Relaxed surfaces of SrTeO3 (P21/c)

Miller indices refer to the conventional cell with roughly a = 6.7 Å, b = 7.2 Å, c = 8.7 Å, beta = 127.0°. A slab's termination, or an adsorbate's site, needn't be the most stable one. Unless it was free, the lattice is the bulk crystal's, which may come from another functional.

A (001) slab (24 O, 8 Sr and 8 Te atoms), relaxed in r2SCAN+rVV10 with the first 18 atoms held:
40
Lattice="6.7195 0 0 0 7.1964 0 0 0 28.2694" pbc="T T F"
Sr 5.717 6.256 11.479
Te 2.143 4.834 11.649
O 5.944 3.808 11.996
O 4.816 1.309 12.261
O 3.412 5.887 12.545
O 2.284 3.389 12.809
Te 6.085 2.362 13.157
Sr 2.512 0.941 13.327
O 0.548 6.516 13.642
O 5.075 2.918 14.627
Sr 3.111 4.539 14.942
Te 6.257 5.961 15.113
O 3.338 6.987 15.46
O 2.211 2.289 15.725
O 0.807 4.907 16.008
O 6.398 0.21 16.273
Te 3.48 1.236 16.62
Sr 6.626 2.657 16.791
O 3.846 5.315 7.393
Te 5.337 6.253 7.951
Sr 1.744 4.639 8.218
O 1.308 6.9 8.699
O 0.726 2.459 8.835
O 6.043 4.946 9.111
O 4.754 0.223 9.3
Te 1.851 1.194 9.624
Sr 5.191 2.698 9.892
O 3.138 4.163 10.21
O 0.907 0.876 11.216
O 4.715 4.474 17.054
O 2.485 0.565 18.059
Sr 0.432 6.296 18.377
Te 3.771 4.792 18.646
O 0.869 3.822 18.97
O 6.299 1.348 19.158
O 4.897 6.058 19.434
O 4.315 3.302 19.57
Sr 3.879 1.04 20.051
Te 0.286 2.655 20.319
O 1.776 1.717 20.877

A (001) slab (36 O, 12 Sr and 12 Te atoms), relaxed in r2SCAN+rVV10 with the first 26 atoms held:
60
Lattice="6.7195 0 0 0 7.1964 0 0 0 35.1968" pbc="T T F"
Te 6.085 2.362 13.157
Sr 2.512 0.941 13.327
O 0.548 6.516 13.642
O 5.075 2.918 14.627
Sr 3.111 4.539 14.942
Te 6.257 5.961 15.113
O 3.338 6.987 15.46
O 2.211 2.289 15.725
O 0.807 4.907 16.008
O 6.398 0.21 16.273
Te 3.48 1.236 16.62
Sr 6.626 2.657 16.791
O 4.662 4.279 17.106
O 2.47 0.681 18.091
Sr 0.506 6.256 18.406
Te 3.652 4.834 18.576
O 0.733 3.808 18.924
O 6.325 1.309 19.188
O 4.921 5.887 19.472
O 3.793 3.389 19.737
Te 0.874 2.362 20.084
Sr 4.02 0.941 20.254
O 2.056 6.516 20.569
O 6.584 2.918 21.555
Sr 4.62 4.539 21.87
Te 1.046 5.961 22.04
O 3.258 5.613 7.408
Te 4.926 6.227 7.908
Sr 1.357 4.489 8.282
O 0.416 2.228 8.738
O 5.567 4.715 8.827
O 0.763 6.611 9.174
O 4.53 0.117 9.382
Te 1.588 1.031 9.568
Sr 4.964 2.589 9.955
O 2.814 3.852 10.221
O 0.895 1.057 11.303
Sr 5.697 6.278 11.388
Te 2.039 4.74 11.693
O 5.907 3.802 11.966
O 4.796 1.303 12.269
O 3.406 5.816 12.406
O 2.168 3.409 12.972
O 4.963 7.007 22.225
O 3.725 2.218 22.791
O 2.336 4.901 22.928
O 1.224 0.204 23.23
Te 5.092 1.142 23.504
Sr 1.434 2.679 23.809
O 6.236 4.655 23.894
O 4.318 0.254 24.975
Sr 2.168 6.187 25.241
Te 5.543 4.63 25.629
O 2.602 3.715 25.815
O 6.369 3.013 26.023
O 1.564 1.117 26.37
O 6.716 5.826 26.459
Sr 5.774 0.891 26.915
Te 2.206 2.629 27.289
O 3.873 2.014 27.788
